Relaxed structures: P21/c XeF3(010) on Pmn21 Te2SO7(010)

2 cells of XeF3(010) on 2 of Te2SO7(010), with [101] along [100]; the film is strained by +3.5% and +1.8% in the plane and −2.2% along its normal. The learned potential PET-MAD placed the film on the substrate, for up to three pairs of terminations. DFT then relaxed up to 6 Å on each side of the interface, with the rest of the substrate held and the rest of the film rigid, and the same atoms of each slab alone.

The interface (60 F, 84 O, 12 S, 24 Te and 20 Xe atoms), relaxed in r2SCAN+rVV10:
200
Lattice="0 8.8242 0 -9.1958 0 0 0 0 53.76" pbc="T T F"
O -8.877 4.415 6.561
O -4.279 4.415 6.561
S -4.868 4.416 7.849
S -0.27 4.416 7.849
O -5.733 3.195 8.064
O -1.135 3.195 8.064
O -5.73 5.638 8.066
O -1.132 5.638 8.066
O -8.465 4.413 8.98
O -3.867 4.413 8.98
Te -6.893 2.673 9.832
Te -2.295 2.673 9.832
Te -6.9 6.148 9.84
Te -2.302 6.148 9.84
O -5.221 1.97 10.448
O -0.623 1.97 10.448
O -6.379 4.411 10.502
O -1.781 4.411 10.502
O -5.231 6.855 10.455
O -0.633 6.855 10.455
O -7.51 2.403 11.756
O -2.912 2.403 11.756
O -7.518 6.41 11.762
O -2.92 6.41 11.762
O -8.683 8.822 11.792
O -4.085 8.822 11.792
Te -4.602 1.777 12.362
Te -0.004 1.777 12.362
Te -4.606 7.047 12.367
Te -0.009 7.047 12.367
O -9.06 4.412 13.359
O -4.462 4.412 13.359
O -6.175 0 13.489
O -1.577 0 13.489
O -8.094 1.22 14.279
O -3.496 1.22 14.279
O -8.094 7.604 14.279
O -3.496 7.604 14.279
S -7.258 0 14.484
S -2.66 0 14.484
S -4.959 4.412 14.73
S -0.361 4.412 14.73
O -5.795 3.192 14.935
O -1.197 3.192 14.935
O -5.795 5.632 14.935
O -1.197 5.632 14.935
O -8.473 4.412 15.726
O -3.876 4.412 15.726
O -6.761 0 15.855
O -2.163 0 15.855
Te -6.914 2.643 16.833
Te -2.316 2.643 16.833
Te -6.914 6.181 16.833
Te -2.316 6.181 16.833
O -5.194 2.091 17.418
O -0.596 2.091 17.418
O -6.479 4.412 17.442
O -1.881 4.412 17.442
O -5.194 6.733 17.418
O -0.596 6.733 17.418
O -8.778 0 18.703
O -4.18 0 18.703
O -7.493 2.321 18.727
O -2.895 2.321 18.727
O -7.493 6.503 18.727
O -2.895 6.503 18.727
Te -4.615 1.769 19.312
Te -0.017 1.769 19.312
Te -4.615 7.055 19.312
Te -0.017 7.055 19.312
O -9.06 4.412 20.29
O -4.462 4.412 20.29
O -6.175 0 20.419
O -1.577 0 20.419
O -8.094 1.22 21.21
O -3.496 1.22 21.21
O -8.094 7.604 21.21
O -3.496 7.604 21.21
S -7.258 0 21.415
S -2.66 0 21.415
S -4.959 4.412 21.661
S -0.361 4.412 21.661
O -5.795 3.192 21.866
O -1.197 3.192 21.866
O -5.795 5.632 21.866
O -1.197 5.632 21.866
O -8.473 4.412 22.656
O -3.876 4.412 22.656
O -6.764 0.001 22.79
O -2.163 0 22.789
Te -6.913 2.643 23.767
Te -2.312 2.656 23.801
Te -6.906 6.179 23.779
Te -2.321 6.196 23.774
O -5.221 2.012 24.348
O -0.627 2.05 24.428
O -6.402 4.406 24.355
O -1.809 4.429 24.361
O -5.226 6.799 24.385
O -0.621 6.815 24.359
O -8.724 0.006 25.632
O -4.073 0.01 25.628
O -7.506 2.416 25.682
O -2.962 2.479 25.692
O -7.556 6.364 25.675
O -2.904 6.422 25.677
Te -9.171 1.746 26.319
Te -4.628 1.739 26.257
Te -4.591 7.091 26.302
Te -0.02 7.082 26.264
O -6.19 8.77 27.02
O -1.568 0.066 27.177
O -8.039 7.571 28.046
O -7.961 1.166 28.077
O -3.497 1.251 28.061
O -3.417 7.646 28.082
S -7.122 8.75 28.214
S -2.591 0.062 28.285
F -5.343 5.695 28.583
O -6.425 8.699 29.452
O -2.027 0.109 29.589
F -9.108 2.79 30.205
Xe -4.911 5.284 30.552
F -1.585 6.489 30.813
F -5.889 2.305 30.869
F -8.001 6.864 30.864
F -3.17 2.463 31.096
Xe -9.011 1.267 31.534
Xe -4.503 1.128 31.626
Xe -0.056 5.545 31.593
F -5.769 8.567 32.21
F -3.059 0.033 32.338
F -1.225 4.147 32.329
F -7.704 4.562 32.313
F -4.529 4.738 32.417
F -8.949 8.583 32.869
F -6.672 1.934 33.731
F -2.126 6.32 33.757
F -5.389 6.624 34.386
F -3.553 2.109 34.509
F -0.795 2.17 34.452
F -8.128 6.49 34.529
Xe -6.766 3.401 35.118
Xe -2.177 3.377 35.133
Xe -6.778 7.796 35.104
Xe -2.191 7.799 35.123
F -5.404 0.267 35.689
F -0.806 4.679 35.689
F -8.221 0.115 35.812
F -3.623 4.527 35.812
F -2.256 0.452 36.494
F -6.854 4.864 36.494
F -9.133 2.645 37.282
F -4.535 7.058 37.282
F -5.911 2.34 37.951
F -1.313 6.752 37.951
F -3.089 2.48 38.094
F -7.687 6.892 38.094
Xe -9.062 1.141 38.634
Xe -4.482 1.174 38.641
Xe -9.079 5.586 38.641
Xe -4.464 5.554 38.634
F -1.27 4.265 39.173
F -5.868 8.677 39.173
F -7.653 4.405 39.318
F -3.055 8.818 39.318
F -4.394 4.065 39.998
F -8.992 8.477 39.998
F -6.71 1.877 40.82
F -2.112 6.29 40.82
F -0.758 2.185 41.497
F -5.356 6.597 41.497
F -3.559 2.039 41.624
F -8.156 6.451 41.624
Xe -6.793 3.328 42.228
Xe -2.189 3.342 42.226
Xe -2.195 7.74 42.228
Xe -6.787 7.755 42.226
F -5.414 0.225 42.844
F -0.816 4.637 42.844
F -8.2 0.095 42.958
F -3.602 4.507 42.958
F -2.273 0.366 43.638
F -6.871 4.778 43.638
F -9.178 2.647 44.618
F -4.58 7.06 44.618
F -5.951 2.143 45.029
F -1.353 6.555 45.029
F -3.159 2.445 45.074
F -7.757 6.857 45.074
Xe -4.452 1.143 45.842
Xe -9.05 5.555 45.842
Xe -9.175 1.081 45.901
Xe -4.577 5.493 45.901
F -1.187 4.329 46.626
F -5.785 8.741 46.626
F -3.011 0.102 46.706
F -7.609 4.514 46.706
F -4.59 3.926 47.175
F -9.188 8.338 47.175

The strained slab of P21/c XeF3(010) alone (60 F and 20 Xe atoms), relaxed in r2SCAN+rVV10:
80
Lattice="0 8.8242 0 -9.1958 0 0 0 0 30.24" pbc="T T F"
F -9.035 2.721 6.641
F -4.437 7.133 6.637
F -5.925 2.307 7.221
F -1.327 6.717 7.216
F -3.147 2.361 7.305
F -7.747 6.774 7.3
Xe -9.024 1.194 7.934
Xe -4.428 5.606 7.931
Xe -4.532 1.153 7.975
Xe -9.131 5.563 7.97
F -1.262 4.266 8.639
F -5.859 8.678 8.641
F -3.101 0.016 8.696
F -7.7 4.428 8.693
F -4.421 4.065 9.237
F -9.015 8.477 9.241
F -6.699 1.931 10.197
F -2.102 6.344 10.198
F -5.369 6.628 10.85
F -0.771 2.216 10.851
F -3.507 2.078 10.977
F -8.105 6.49 10.977
Xe -6.771 3.4 11.576
Xe -2.167 3.382 11.579
Xe -6.765 7.794 11.578
Xe -2.171 7.81 11.58
F -5.39 0.258 12.166
F -0.793 4.67 12.166
F -8.207 0.106 12.289
F -3.61 4.518 12.289
F -2.243 0.443 12.972
F -6.841 4.855 12.972
F -9.12 2.636 13.759
F -4.522 7.048 13.759
F -5.898 2.331 14.428
F -1.3 6.743 14.428
F -3.075 2.471 14.571
F -7.673 6.883 14.571
Xe -9.049 1.132 15.111
Xe -4.468 1.165 15.119
Xe -4.451 5.544 15.111
Xe -9.066 5.577 15.119
F -1.257 4.256 15.65
F -5.855 8.668 15.65
F -7.64 4.396 15.796
F -3.042 8.808 15.796
F -4.381 4.056 16.475
F -8.979 8.468 16.475
F -6.696 1.868 17.298
F -2.098 6.28 17.298
F -0.745 2.176 17.974
F -5.343 6.588 17.974
F -3.545 2.03 18.102
F -8.143 6.442 18.102
Xe -6.78 3.318 18.706
Xe -2.176 3.333 18.704
Xe -6.774 7.745 18.704
Xe -2.182 7.731 18.706
F -5.4 0.216 19.321
F -0.802 4.628 19.321
F -8.187 0.086 19.436
F -3.589 4.498 19.436
F -2.26 0.357 20.115
F -6.858 4.769 20.115
F -9.165 2.638 21.095
F -4.567 7.05 21.095
F -5.938 2.133 21.507
F -1.34 6.545 21.507
F -3.145 2.436 21.552
F -7.743 6.848 21.552
Xe -4.439 1.134 22.32
Xe -9.037 5.546 22.32
Xe -9.162 1.072 22.379
Xe -4.564 5.484 22.379
F -1.174 4.32 23.104
F -5.772 8.732 23.104
F -2.998 0.093 23.184
F -7.596 4.505 23.184
F -4.577 3.917 23.653
F -9.175 8.329 23.653
